Relaxed structures: Fm-3m Au(111) on P-62m Pt2Ge(11-21)

8 cells of Au(111) on 1 of Pt2Ge(11-21), with [2-31] along [1-213]; the film is strained by +0.0% and −3.0% in the plane and +2.1% along its normal. The learned potential PET-MAD placed the film on the substrate, for up to three pairs of terminations. DFT then relaxed up to 6 Å on each side of the interface, with the rest of the substrate held and the rest of the film rigid, and the same atoms of each slab alone.

The interface (Au40Ge15Pt30), relaxed in r2SCAN+rVV10:
85
Lattice="7.5916 0 0 1.3085 7.478 0 0 0 35.84" pbc="T T F"
Ge 1.921 6.757 6.611
Pt 3.5 4.883 6.894
Pt 0.481 1.737 7.165
Ge 2.77 2.581 7.228
Pt 5.335 2.682 7.17
Ge 5.897 5.19 7.226
Pt 7.113 7.304 7.162
Pt 2.943 0.032 7.569
Pt 8.377 4.59 7.58
Ge 6.328 1.514 9.046
Pt 1.703 7.021 9.178
Pt 3.732 2.045 9.469
Pt 6.246 4.157 9.47
Pt 3.501 4.861 9.624
Pt 0.966 2.278 9.976
Pt 6.491 6.925 9.969
Ge 0.864 4.939 10.126
Ge 3.903 7.474 10.117
Ge 4.639 3.516 11.409
Pt 6.291 1.548 11.578
Pt 2.122 3.961 11.952
Pt 4.633 6.071 11.952
Pt 1.842 6.843 12.01
Pt 3.5 1.444 12.345
Pt 6.874 4.279 12.345
Ge 6.884 6.847 12.403
Ge 0.916 1.923 12.536
Ge 2.876 5.548 13.907
Pt 4.454 3.511 14.079
Pt 8.026 6.169 14.391
Pt 1.733 0.653 14.463
Pt 6.604 1.574 14.481
Pt 1.541 3.504 14.663
Pt 5.167 6.181 14.72
Ge 4.136 1.169 14.754
Ge 6.679 4.086 15.051
Ge 7.303 0.216 16.475
Pt 2.484 5.582 16.526
Pt 4.987 1.031 17.035
Pt 7.501 2.783 17.027
Ge 2.392 3.156 16.971
Pt 4.75 3.775 16.995
Pt 7.188 5.704 17.032
Pt 2 0.774 17.199
Ge 4.807 6.326 17.206
Au 8.182 4.436 19.323
Au 5.922 2.564 19.362
Au 2.76 6.278 19.382
Au 7.719 7.262 19.404
Au 3.696 0.721 19.532
Au 3.232 3.489 19.469
Au 5.505 5.352 19.475
Au 0.973 1.637 19.605
Au 6.543 4.104 21.842
Au 3.859 5.064 21.842
Au 1.153 5.972 21.807
Au 2.074 0.365 21.871
Au 6.951 1.296 21.876
Au 4.323 2.268 21.866
Au 1.63 3.213 21.875
Au 6.072 6.909 21.864
Au 0.439 0.067 24.249
Au 5.347 1.001 24.249
Au 2.664 1.936 24.249
Au 7.572 2.871 24.249
Au 4.889 3.806 24.249
Au 2.206 4.74 24.249
Au 7.114 5.675 24.249
Au 4.431 6.61 24.249
Au 3.709 0.691 26.675
Au 1.025 1.625 26.675
Au 5.934 2.56 26.675
Au 3.25 3.495 26.675
Au 8.159 4.43 26.675
Au 5.476 5.364 26.675
Au 2.792 6.299 26.675
Au 7.7 7.234 26.675
Au 2.078 0.378 29.163
Au 6.986 1.313 29.163
Au 4.303 2.247 29.163
Au 1.619 3.182 29.163
Au 6.528 4.117 29.163
Au 3.844 5.052 29.163
Au 1.161 5.986 29.163
Au 6.069 6.921 29.163

The strained slab of Fm-3m Au(111) alone (Au40), relaxed in r2SCAN+rVV10:
40
Lattice="7.5916 0 0 1.3085 7.478 0 0 0 23.04" pbc="T T F"
Au 3.686 0.75 6.646
Au 1.002 1.684 6.646
Au 5.911 2.619 6.646
Au 3.228 3.554 6.646
Au 8.136 4.488 6.646
Au 5.452 5.423 6.646
Au 2.769 6.358 6.646
Au 7.678 7.293 6.646
Au 2.06 0.421 9.11
Au 6.968 1.356 9.111
Au 4.285 2.29 9.111
Au 1.601 3.225 9.111
Au 6.51 4.16 9.11
Au 3.826 5.095 9.111
Au 1.143 6.029 9.111
Au 6.051 6.964 9.111
Au 0.43 0.099 11.523
Au 5.338 1.034 11.523
Au 2.655 1.969 11.523
Au 7.563 2.904 11.523
Au 4.88 3.838 11.523
Au 2.196 4.773 11.523
Au 7.105 5.708 11.523
Au 4.421 6.643 11.523
Au 3.7 0.723 13.949
Au 1.016 1.658 13.949
Au 5.924 2.593 13.949
Au 3.241 3.528 13.949
Au 8.15 4.462 13.949
Au 5.466 5.397 13.949
Au 2.783 6.332 13.949
Au 7.691 7.267 13.949
Au 2.068 0.411 16.437
Au 6.977 1.345 16.437
Au 4.293 2.28 16.437
Au 1.61 3.215 16.437
Au 6.518 4.15 16.437
Au 3.835 5.084 16.437
Au 1.152 6.019 16.437
Au 6.06 6.954 16.437
